Relaxed structures from a DFT study of interstitial C near the interface of SiO2 on 4H-SiC(1-100)

They can include metastable forms and reference structures, such as a clean host or a free molecule. Learned potentials proposed many of the starting structures, and made any amorphous part.

A periodic cell (C81H4O69Si112, charge -1, net moment 1 μB), relaxed in r2SCAN:
266
Lattice="12.3112 0 0 0 10.0772 0 -0.1149 0.7693 25.09" pbc="T T T"
C 4.596 7.199 0.144
Si 7.624 5.17 0.188
Si 4.522 5.286 0.163
C 7.76 7.075 0.186
C 1.48 7.184 0.223
H 3.021 10.035 0.156
Si 10.743 5.148 0.35
Si 1.472 5.293 0.295
C 10.739 7.04 0.37
C 6.067 4.586 1.04
Si 6.156 7.781 1.039
Si 6.086 2.7 1.121
Si 12.286 2.654 1.142
Si 3.019 2.789 1.105
C 9.148 4.547 1.126
Si 3.045 7.769 1.117
C 6.157 9.664 1.143
Si 9.175 2.703 1.212
C 12.296 4.54 1.163
C 3.026 4.683 1.168
Si 9.206 7.766 1.188
Si 12.275 7.765 1.179
C 3.031 9.638 1.18
C 12.224 9.643 1.177
C 9.182 9.661 1.164
Si 1.488 0.202 2.029
Si 4.58 0.212 2.007
C 1.519 2.095 2.012
C 4.541 2.111 1.985
C 7.621 2.095 2.047
Si 7.653 0.199 2.077
Si 10.713 0.194 2.083
C 10.734 2.088 2.054
C 6.137 7.128 2.838
Si 6.097 5.229 2.865
Si 9.168 5.223 2.911
Si 12.272 5.21 2.94
Si 3.031 5.261 2.935
C 3.039 7.149 2.903
C 9.193 7.12 2.937
C 12.274 7.111 2.935
Si 1.499 2.718 3.801
Si 4.556 2.722 3.782
Si 7.634 2.718 3.81
Si 10.727 2.714 3.82
C 1.498 4.607 3.828
C 4.57 4.613 3.79
C 7.628 4.607 3.788
C 10.715 4.602 3.804
Si 7.649 7.748 3.804
Si 10.733 7.744 3.83
Si 1.499 7.759 3.817
Si 4.588 7.765 3.771
C 1.484 9.647 3.806
C 7.652 9.636 3.83
C 10.72 9.633 3.838
C 4.579 9.653 3.786
Si 3.031 0.197 4.687
Si 6.106 0.2 4.695
Si 9.186 0.195 4.724
Si 12.263 0.198 4.712
C 3.03 2.094 4.679
C 6.096 2.094 4.67
C 9.179 2.093 4.69
C 12.267 2.095 4.691
Si 1.485 5.241 5.607
Si 4.568 5.242 5.573
Si 7.637 5.242 5.577
Si 10.716 5.24 5.589
C 1.491 7.136 5.596
C 4.577 7.139 5.557
C 7.645 7.134 5.58
C 10.725 7.131 5.598
Si 6.103 2.72 6.444
Si 3.023 2.72 6.456
Si 9.179 2.722 6.466
Si 12.253 2.722 6.47
C 3.031 4.612 6.479
C 6.098 4.609 6.452
C 9.179 4.613 6.466
C 12.246 4.612 6.484
Si 3.037 7.758 6.475
Si 6.109 7.762 6.469
Si 9.186 7.761 6.489
Si 12.258 7.759 6.497
C 3.023 9.647 6.463
C 6.106 9.648 6.461
C 9.189 9.647 6.49
C 12.256 9.647 6.481
C 1.479 2.097 7.336
C 4.569 2.095 7.304
C 7.638 2.097 7.331
Si 4.566 10.275 7.343
C 10.712 2.106 7.351
Si 1.479 10.28 7.365
Si 7.645 10.279 7.365
Si 10.725 10.283 7.394
Si 6.097 5.246 8.229
C 6.113 7.136 8.238
Si 3.028 5.242 8.273
Si 12.233 5.246 8.275
Si 9.178 5.253 8.255
C 3.035 7.136 8.258
C 9.187 7.143 8.264
C 12.249 7.138 8.276
Si 1.465 2.712 9.113
Si 4.573 2.726 9.062
Si 7.638 2.723 9.108
Si 10.694 2.737 9.135
C 1.463 4.605 9.133
C 7.628 4.613 9.086
Si 1.486 7.767 9.148
Si 4.588 7.751 9.148
C 4.565 9.631 9.106
C 1.467 9.653 9.14
C 7.65 9.655 9.125
C 4.582 4.618 9.155
C 10.693 4.634 9.195
Si 7.647 7.773 9.152
Si 10.712 7.774 9.192
C 10.73 9.654 9.169
C 3.051 2.074 9.894
C 6.083 2.083 9.935
C 9.164 2.099 9.993
C 12.221 2.119 9.998
Si 3.027 10.254 9.984
Si 6.099 10.273 9.985
Si 9.193 10.284 10.073
Si 12.25 10.296 10.095
Si 7.621 5.262 10.84
Si 1.455 5.245 10.906
C 1.492 7.137 10.919
C 7.655 7.152 10.927
Si 4.609 5.236 10.981
Si 10.693 5.289 11.021
C 4.609 7.147 10.951
C 10.719 7.199 11.009
Si 3.03 2.689 11.64
Si 6.056 2.682 11.688
C 2.997 4.572 11.731
Si 9.185 2.684 11.777
Si 12.237 2.721 11.807
C 6.173 4.56 11.836
C 9.089 4.578 11.773
Si 3.037 7.727 11.805
Si -0.009 7.823 11.844
Si 6.149 7.817 11.833
C 2.931 9.649 11.793
C 6.082 9.684 11.754
C 9.2 9.727 11.815
C 12.245 4.633 11.901
Si 9.169 7.898 11.868
C 0.144 9.713 11.937
C 1.512 1.816 12.158
C 1.587 10.373 12.315
C 4.526 2.092 12.604
C 7.581 2.122 12.6
Si 4.532 10.286 12.625
Si 7.662 10.332 12.642
C 10.701 2.164 12.716
Si 11.152 0.41 13.215
O 8.648 4.944 13.154
O 3.18 6.88 13.24
O -0.027 7.083 13.319
Si 2.938 5.266 13.442
Si 7.102 4.443 13.505
O 6.356 7.506 13.465
O 8.933 7.545 13.476
H 10.712 2.746 13.648
Si 0.049 5.476 13.603
O 7.275 2.832 13.856
H 4.519 9.831 14.04
Si 1.6 0.652 14.191
O 1.511 5.097 14.179
O 7.556 9.738 14.167
Si 3.997 2.658 14.269
O 3.905 4.306 14.325
Si 7.652 8.118 14.312
O 0.043 1.023 14.358
O 10.537 9.568 14.47
O 2.567 1.92 14.577
O 6.446 5.054 14.821
O 11.355 5.124 14.829
O 4.855 2.269 15.574
O 2.907 7.822 15.776
Si 1.843 9.081 15.813
O 7.687 7.832 15.909
O 0.294 8.571 16.018
Si 11.153 9.342 15.968
O 11.018 3.098 16.449
Si 11.405 4.672 16.384
Si 6.205 5.204 16.407
O 5.237 6.508 16.543
O 10.034 8.494 16.771
O 11.334 0.559 16.923
O 7.709 5.182 16.946
Si 4.102 7.598 16.866
Si 4.435 2.888 17.013
O 3.038 3.711 17.044
O 0.577 4.851 17.057
O 2.342 10.035 17.067
O 4.753 9.084 17.159
O 5.556 4.004 17.298
O 10.323 5.466 17.277
Si 8.514 8.286 17.259
Si 11.671 2.007 17.45
O 0.94 2.329 17.625
Si 1.606 3.802 17.764
Si 3.745 10.173 17.874
O 4.338 1.598 18
Si 8.872 5.483 17.992
O 7.793 9.589 17.974
O 3.316 7.178 18.23
O 8.569 7.056 18.365
O 11.073 2.224 18.936
O 8.816 4.315 19.134
O 1.849 4.202 19.321
O 3.465 9.625 19.377
Si 8.034 10.169 19.499
Si 3.436 8.013 19.612
O 9.614 9.791 19.617
O 7.887 1.748 19.795
O 4.885 7.621 20.194
Si 8.556 3.211 20.32
O 11.741 8.168 20.31
Si 11.302 2.174 20.531
O 2.137 7.651 20.474
O 7.036 9.281 20.484
Si 10.71 9.372 20.72
Si 1.247 4.315 20.817
O 11.566 0.646 21.022
O 0.211 3.094 21.049
O 0.462 5.738 20.96
Si 0.655 7.347 21.031
O 9.91 2.772 21.101
Si 6.157 8.027 21.097
O 7.002 6.658 21.28
O 7.804 4.144 21.459
O 2.467 4.156 21.912
O 9.723 8.941 21.921
Si 7.849 5.609 22.183
O 9.291 6.39 22.372
O 5.506 8.337 22.541
O 0.626 7.872 22.551
Si 9.408 7.875 23.059
O 2.929 8.961 23.101
Si 2.744 4.515 23.466
Si 1.394 8.781 23.627
Si 4.467 8.929 23.604
O 4.09 5.43 23.739
O 7.336 5.442 23.723
O 0.75 10.294 23.663
O 4.951 10.499 23.721
O 7.633 0.902 23.844
O 10.48 0.872 23.872
O 1.452 5.421 23.883
O 8.022 8.232 23.881
H 10.69 5.493 24.034
O 10.675 8.132 24.044
Si 11.97 1.035 24.548
Si 6.157 1.124 24.54
O 2.854 3.269 24.544
Si 9.057 1.211 24.587
O -0.103 2.655 24.749
O 5.945 2.734 24.728
O 9.069 2.834 24.798

A periodic cell (C81H4O69Si112, charge -3, net moment 1 μB), relaxed in r2SCAN:
266
Lattice="12.3112 0 0 0 10.0772 0 -0.1149 0.7693 25.09" pbc="T T T"
Si 4.465 5.294 0.206
Si 7.544 5.264 0.18
C 1.39 7.179 0.211
C 4.513 7.187 0.212
H 2.959 10.018 0.171
Si 10.637 5.156 0.311
Si 1.395 5.29 0.288
C 10.574 7.047 0.286
C 7.562 7.042 0.388
C 5.992 4.571 1.049
Si 6.012 2.7 1.125
Si 12.197 2.659 1.14
Si 2.945 2.788 1.115
C 9.071 4.55 1.126
C 12.206 4.549 1.149
Si 6.091 7.734 1.115
Si 9.025 7.725 1.137
Si 2.962 7.759 1.125
Si 12.143 7.756 1.109
Si 9.092 2.712 1.206
C 2.941 4.678 1.183
C 2.949 9.631 1.199
C 6.073 9.645 1.192
C 9.1 9.648 1.184
C 12.136 9.638 1.175
Si 1.4 0.195 2.022
Si 4.506 0.2 2.022
C 1.434 2.092 2.015
C 4.461 2.102 2.003
Si 7.574 0.19 2.085
Si 10.62 0.182 2.08
C 7.545 2.091 2.063
C 10.653 2.083 2.062
Si 6.016 5.236 2.865
Si 9.084 5.235 2.892
Si 12.18 5.208 2.923
Si 2.947 5.256 2.942
C 2.942 7.143 2.925
C 6.002 7.127 2.938
C 12.17 7.109 2.901
C 9.114 7.125 2.956
Si 1.416 2.712 3.8
Si 4.474 2.716 3.788
Si 7.554 2.717 3.812
Si 10.645 2.712 3.817
C 1.409 4.602 3.833
C 4.486 4.604 3.806
C 7.55 4.603 3.798
C 10.633 4.598 3.809
Si 1.398 7.75 3.798
Si 7.559 7.733 3.811
Si 10.638 7.736 3.818
Si 4.487 7.755 3.811
C 1.398 9.64 3.808
C 4.49 9.647 3.812
C 7.569 9.629 3.85
C 10.639 9.628 3.846
Si 2.947 0.189 4.687
Si 6.025 0.191 4.703
Si 9.102 0.185 4.72
Si 12.179 0.189 4.703
C 2.944 2.086 4.693
C 6.013 2.087 4.69
C 9.1 2.085 4.703
C 12.187 2.087 4.7
Si 1.406 5.23 5.605
Si 4.487 5.232 5.579
Si 7.559 5.234 5.576
Si 10.64 5.23 5.583
C 1.406 7.126 5.596
C 4.484 7.127 5.599
C 7.566 7.124 5.604
C 10.65 7.121 5.606
Si 2.943 2.709 6.464
Si 6.019 2.71 6.457
Si 9.104 2.711 6.468
Si 12.181 2.709 6.472
C 2.952 4.599 6.494
C 6.02 4.599 6.469
C 9.105 4.601 6.476
C 12.172 4.598 6.492
Si 2.953 7.746 6.484
Si 6.029 7.749 6.481
Si 9.108 7.746 6.487
Si 12.18 7.746 6.491
C 2.948 9.635 6.467
C 6.028 9.638 6.483
C 9.109 9.635 6.495
C 12.18 9.636 6.478
C 4.483 2.086 7.338
C 7.562 2.085 7.347
C 1.405 2.081 7.354
C 10.641 2.091 7.36
Si 1.409 10.261 7.35
Si 4.485 10.264 7.356
Si 7.57 10.266 7.37
Si 10.648 10.268 7.373
Si 6.023 5.232 8.239
Si 2.959 5.225 8.282
Si 9.112 5.234 8.256
Si 12.171 5.226 8.274
C 2.966 7.117 8.272
C 6.041 7.124 8.261
C 9.115 7.126 8.272
C 12.18 7.117 8.277
Si 1.399 2.695 9.133
Si 4.481 2.711 9.102
Si 7.561 2.709 9.115
Si 10.642 2.715 9.138
C 1.398 4.586 9.148
C 7.56 4.599 9.098
Si 1.421 7.74 9.14
C 1.409 9.618 9.105
C 4.488 9.624 9.126
C 10.659 9.635 9.146
C 4.512 4.605 9.18
C 10.633 4.609 9.199
Si 4.515 7.742 9.163
Si 7.579 7.755 9.157
Si 10.646 7.751 9.176
C 7.581 9.639 9.152
C 2.961 2.066 9.966
C 6.009 2.073 9.961
C 9.1 2.081 9.996
C 12.162 2.091 10.016
Si 2.927 10.249 10.006
Si 6.018 10.264 10.002
Si 9.137 10.274 10.034
Si 12.216 10.27 10.035
Si 7.563 5.24 10.846
Si 1.405 5.212 10.922
C 1.436 7.105 10.91
C 7.594 7.141 10.945
Si 4.543 5.217 11.005
Si 10.655 5.247 11.017
C 4.546 7.138 10.975
C 10.658 7.158 10.996
Si 2.911 2.64 11.744
Si 5.981 2.673 11.714
Si 9.131 2.677 11.768
Si 12.199 2.663 11.831
C 2.934 4.554 11.777
C 9.048 4.563 11.764
Si 2.961 7.743 11.805
Si 12.248 7.776 11.806
C 2.809 9.638 11.804
C 0.037 9.652 11.835
C 6.006 9.681 11.776
C 9.177 9.693 11.827
C 6.13 4.553 11.865
C 12.199 4.592 11.928
Si 6.083 7.811 11.861
Si 9.117 7.822 11.859
C 1.422 10.358 11.979
C 1.409 1.704 12.415
C 7.531 2.115 12.601
C 4.461 2.104 12.668
C 10.645 2.072 12.681
Si 4.418 10.285 12.7
Si 7.57 10.329 12.655
Si 10.775 10.285 12.8
O 8.639 4.952 13.14
O 3.112 6.947 13.253
O 12.23 7.068 13.293
Si 7.102 4.449 13.53
Si 2.935 5.334 13.46
O 6.355 7.503 13.49
O 8.944 7.564 13.489
Si 0.04 5.47 13.615
H 10.64 2.493 13.694
O 7.276 2.832 13.859
H 4.571 9.777 14.073
O 1.514 5.138 14.196
O 7.568 9.733 14.175
Si 4.06 2.866 14.311
O 4.08 4.527 14.274
Si 7.651 8.108 14.339
Si 1.307 1.47 14.399
O 10.832 9.773 14.364
O 2.108 10.018 14.543
O 2.559 2.506 14.737
O 6.6 5.074 14.896
O 11.368 5.146 14.857
O 4.96 2.405 15.562
O 3.013 7.82 15.905
O 7.758 7.849 15.926
Si 1.993 9.108 15.868
Si 11.315 9.413 15.887
O 0.431 8.632 15.971
Si 11.499 4.699 16.412
O 11.109 3.13 16.461
Si 6.341 5.257 16.483
O 10.152 8.515 16.549
O 5.369 6.554 16.567
O 11.439 0.594 16.893
Si 4.553 2.963 17.035
O 0.689 4.888 17.036
O 7.836 5.261 17.036
Si 4.253 7.645 16.967
O 3.194 3.844 17.068
O 2.438 10.059 17.124
Si 8.685 8.34 17.213
O 4.871 9.162 17.155
O 10.456 5.5 17.33
Si 11.821 2.04 17.421
O 5.707 4.037 17.352
O 1.092 2.376 17.57
Si 1.738 3.855 17.743
O 8.072 9.683 17.898
Si 3.854 10.217 17.917
O 4.42 1.66 17.98
Si 9.017 5.554 18.069
O 3.617 7.24 18.395
O 8.789 7.156 18.354
O 11.254 2.271 18.913
O 8.965 4.41 19.222
O 1.987 4.215 19.299
O 3.628 9.7 19.425
Si 8.3 10.202 19.465
O 9.909 9.851 19.561
O 8.122 1.788 19.692
Si 3.85 8.105 19.775
O 0.054 8.413 19.971
Si 8.694 3.215 20.335
O 5.33 7.901 20.259
O 7.305 9.367 20.404
Si 11.459 2.232 20.515
Si 11.136 9.381 20.511
O 2.588 7.654 20.687
Si 1.373 4.411 20.78
O 0.682 5.88 20.82
Si 1.005 7.474 20.936
O 11.811 0.718 20.983
O 0.302 3.231 21.029
O 10.063 2.782 21.097
O 6.979 6.444 21.243
Si 6.635 8.089 21.387
O 7.85 3.985 21.5
O 10.45 8.483 21.608
O 2.542 4.206 21.912
Si 7.865 5.486 22.189
O 9.361 6.175 22.277
O 0.693 7.929 22.458
O 7.968 8.357 22.493
Si 9.442 7.785 22.636
O 5.507 8.262 22.623
O 2.922 9.003 23.182
Si 2.728 4.534 23.484
Si 1.379 8.799 23.622
Si 4.479 8.885 23.644
O 7.364 5.387 23.744
O 0.687 10.294 23.68
O 4.907 10.477 23.75
O 4.055 5.445 23.78
O 7.569 0.861 23.876
O 10.407 0.86 23.864
O 1.405 5.411 23.877
H 10.624 5.451 24.016
O 10.312 8.166 23.98
Si 11.891 1.032 24.545
Si 6.101 1.083 24.579
Si 8.987 1.181 24.605
O 2.801 3.274 24.554
O 5.882 2.7 24.755
O 12.13 2.653 24.752
O 9.002 2.808 24.81

A periodic cell (C81H4O69Si112, charge -3, net moment 1 μB), relaxed in r2SCAN:
266
Lattice="12.3112 0 0 0 10.0772 0 -0.1149 0.7693 25.09" pbc="T T T"
Si 4.489 5.303 0.209
Si 7.564 5.282 0.187
C 1.42 7.199 0.224
C 4.538 7.199 0.225
H 2.994 10.034 0.185
Si 10.668 5.174 0.314
Si 1.422 5.311 0.305
C 10.596 7.063 0.289
C 7.593 7.059 0.403
Si 6.045 2.713 1.137
Si 2.975 2.804 1.129
C 6.018 4.584 1.059
C 9.101 4.565 1.126
Si 6.121 7.748 1.129
Si 2.993 7.775 1.142
Si 12.171 7.775 1.116
Si 9.125 2.728 1.215
Si 12.23 2.678 1.154
C 12.235 4.568 1.16
C 2.971 4.694 1.194
Si 9.057 7.74 1.155
C 2.984 9.646 1.213
C 6.106 9.658 1.206
C 9.136 9.662 1.196
C 12.171 9.658 1.185
Si 1.435 0.211 2.037
Si 4.54 0.215 2.038
C 1.466 2.109 2.029
C 4.494 2.117 2.015
Si 7.612 0.205 2.098
Si 10.657 0.199 2.093
C 7.582 2.106 2.075
C 10.687 2.101 2.072
Si 12.219 5.226 2.936
Si 6.054 5.25 2.878
Si 9.123 5.251 2.899
C 12.21 7.126 2.908
C 2.983 7.158 2.94
Si 2.987 5.271 2.956
C 6.041 7.142 2.952
C 9.156 7.14 2.97
Si 1.456 2.73 3.816
Si 4.515 2.732 3.802
Si 7.6 2.733 3.826
Si 10.687 2.729 3.829
C 1.45 4.62 3.846
C 4.527 4.62 3.821
C 7.593 4.618 3.807
C 10.674 4.615 3.819
Si 7.602 7.748 3.826
Si 1.441 7.766 3.815
Si 4.528 7.771 3.831
Si 10.684 7.752 3.831
C 1.44 9.657 3.823
C 4.531 9.663 3.829
C 7.616 9.644 3.862
C 10.685 9.644 3.855
Si 2.988 0.205 4.706
Si 6.072 0.205 4.713
Si 9.154 0.201 4.732
Si 12.222 0.205 4.719
C 2.985 2.103 4.708
C 6.061 2.103 4.698
C 9.15 2.101 4.721
C 12.227 2.104 4.714
Si 1.455 5.248 5.622
Si 4.536 5.25 5.597
Si 7.612 5.249 5.589
Si 10.693 5.248 5.595
C 1.459 7.143 5.613
C 4.533 7.145 5.619
C 7.619 7.139 5.619
C 10.709 7.137 5.617
Si 2.992 2.727 6.479
Si 6.077 2.727 6.463
Si 9.166 2.727 6.491
Si 12.23 2.73 6.487
C 3.002 4.618 6.512
C 6.074 4.615 6.48
C 9.161 4.615 6.487
C 12.222 4.618 6.508
Si 3.003 7.762 6.515
Si 6.082 7.763 6.502
Si 9.17 7.761 6.496
Si 12.238 7.761 6.517
C 2.994 9.653 6.488
C 6.087 9.652 6.488
C 9.175 9.651 6.504
C 12.231 9.651 6.492
C 4.543 2.1 7.334
C 1.447 2.101 7.367
C 7.622 2.099 7.356
C 10.708 2.106 7.403
Si 1.45 10.279 7.373
Si 4.545 10.275 7.36
Si 7.635 10.281 7.366
Si 10.711 10.283 7.399
Si 3.014 5.249 8.305
Si 6.082 5.25 8.254
Si 9.176 5.247 8.266
Si 12.232 5.252 8.293
C 3.025 7.139 8.305
C 6.101 7.14 8.284
C 9.189 7.139 8.275
C 12.254 7.14 8.303
Si 1.451 2.729 9.138
Si 4.556 2.735 9.088
Si 7.631 2.727 9.123
C 7.624 4.613 9.105
C 1.448 9.645 9.133
C 4.563 9.634 9.123
C 7.661 9.65 9.132
Si 10.723 2.73 9.194
C 1.452 4.615 9.17
C 4.573 4.623 9.196
C 10.695 4.62 9.214
Si 4.573 7.747 9.214
Si 1.496 7.753 9.229
Si 7.655 7.764 9.161
Si 10.716 7.761 9.195
C 10.729 9.654 9.18
C 3.016 2.073 9.9
C 6.079 2.09 9.957
C 9.166 2.094 10.024
Si 3 10.256 9.961
Si 6.111 10.281 9.974
Si 9.192 10.287 10.046
C -0.043 2.112 10.126
Si -0.046 10.279 10.095
Si 1.472 5.29 10.947
Si 7.628 5.252 10.854
C 7.696 7.147 10.94
Si 4.608 5.243 11.034
Si 10.701 5.272 11.02
C 4.665 7.13 11.021
C 1.539 7.154 10.992
C 10.719 7.161 11.001
Si 3.014 2.674 11.617
Si 6.054 2.679 11.716
C 3.003 9.677 11.682
C 6.165 9.693 11.719
Si 9.194 2.695 11.796
C 2.999 4.542 11.758
C 9.104 4.571 11.777
Si 0.006 7.751 11.826
C 9.216 9.705 11.838
Si -0.031 2.768 11.949
C 6.19 4.552 11.873
C 12.23 4.655 11.935
Si 6.194 7.815 11.853
Si 9.2 7.826 11.867
C -0.036 9.626 11.897
Si 3.352 7.869 12.178
C 4.519 2.068 12.592
C 7.594 2.119 12.632
Si 4.558 10.257 12.559
C 1.592 2.038 12.681
C 10.714 2.093 12.725
Si 1.562 10.22 12.684
Si 7.64 10.331 12.661
Si 10.76 10.296 12.797
O 8.685 4.956 13.152
O -0.061 7.086 13.34
O 3.085 6.737 13.36
O 6.539 7.413 13.442
Si 7.144 4.452 13.524
Si 2.886 5.17 13.494
O 9.086 7.585 13.515
Si 0.029 5.484 13.628
C 4.361 8.866 13.642
H 10.635 2.48 13.751
O 7.308 2.837 13.887
O 2.14 2.43 13.998
Si 3.785 2.685 14.141
O 1.454 5.028 14.238
O 1.747 9.644 14.213
O 7.625 9.703 14.176
Si 7.749 8.076 14.332
O 3.972 4.31 14.355
O 10.853 9.858 14.385
H 4.694 8.541 14.61
O 11.306 5.137 14.827
O 6.663 5.098 14.888
O 4.289 2.003 15.493
Si 1.826 8.978 15.697
O 2.778 7.671 15.943
O 7.721 7.795 15.925
Si 11.233 9.398 15.897
O 0.29 8.538 15.986
O 11.067 3.071 16.394
Si 11.35 4.669 16.372
Si 6.156 5.147 16.413
O 5.13 6.398 16.46
O 10.048 8.56 16.562
O 2.359 10.1 16.758
O 11.481 0.59 16.858
Si 4.253 2.803 16.904
Si 4.066 7.5 16.946
O 2.993 3.814 17.014
O 5.529 3.765 16.975
O 0.485 4.894 17.117
O 4.694 9.022 17.082
O 10.169 5.399 17.171
Si 8.595 8.324 17.229
O 7.477 5.241 17.294
Si 11.726 2.036 17.451
O 0.982 2.384 17.654
Si 3.664 10.129 17.75
Si 1.586 3.885 17.785
O 4.223 1.568 17.95
O 7.976 9.668 17.911
Si 8.834 5.521 18.081
O 3.561 7.08 18.418
O 8.73 7.138 18.357
O 11.096 2.273 18.911
O 8.927 4.398 19.249
O 3.328 9.575 19.226
O 1.922 4.278 19.313
O 9.851 9.83 19.539
Si 8.242 10.2 19.47
O 8.072 1.783 19.71
Si 3.743 8.059 19.732
O -0.005 8.395 19.987
O 5.23 8.002 20.247
Si 8.634 3.213 20.363
O 7.255 9.374 20.418
Si 11.381 2.234 20.513
Si 11.078 9.376 20.504
O 2.525 7.602 20.699
Si 1.312 4.421 20.807
O 11.756 0.72 20.949
O 0.594 5.875 20.886
O 0.247 3.223 20.991
Si 0.942 7.466 20.969
O 10 2.779 21.134
O 6.913 6.46 21.216
Si 6.575 8.105 21.381
O 7.784 4.002 21.509
O 10.392 8.512 21.623
O 2.491 4.201 21.927
Si 7.81 5.514 22.18
O 9.312 6.191 22.262
O 0.666 7.962 22.484
O 7.915 8.355 22.495
O 5.469 8.237 22.625
Si 9.393 7.797 22.651
O 2.93 9.019 23.187
Si 2.729 4.545 23.494
Si 1.39 8.82 23.636
O 7.333 5.423 23.743
Si 4.482 8.893 23.661
O 0.713 10.321 23.687
O 4.063 5.452 23.782
O 4.944 10.477 23.757
O 7.602 0.872 23.888
O 10.44 0.876 23.876
O 1.419 5.436 23.892
H 10.657 5.478 24.014
O 10.283 8.174 23.985
Si 6.133 1.09 24.592
Si 11.922 1.055 24.56
Si 9.019 1.194 24.618
O 2.815 3.288 24.565
O 5.912 2.707 24.767
O 12.16 2.676 24.763
O 9.033 2.822 24.819
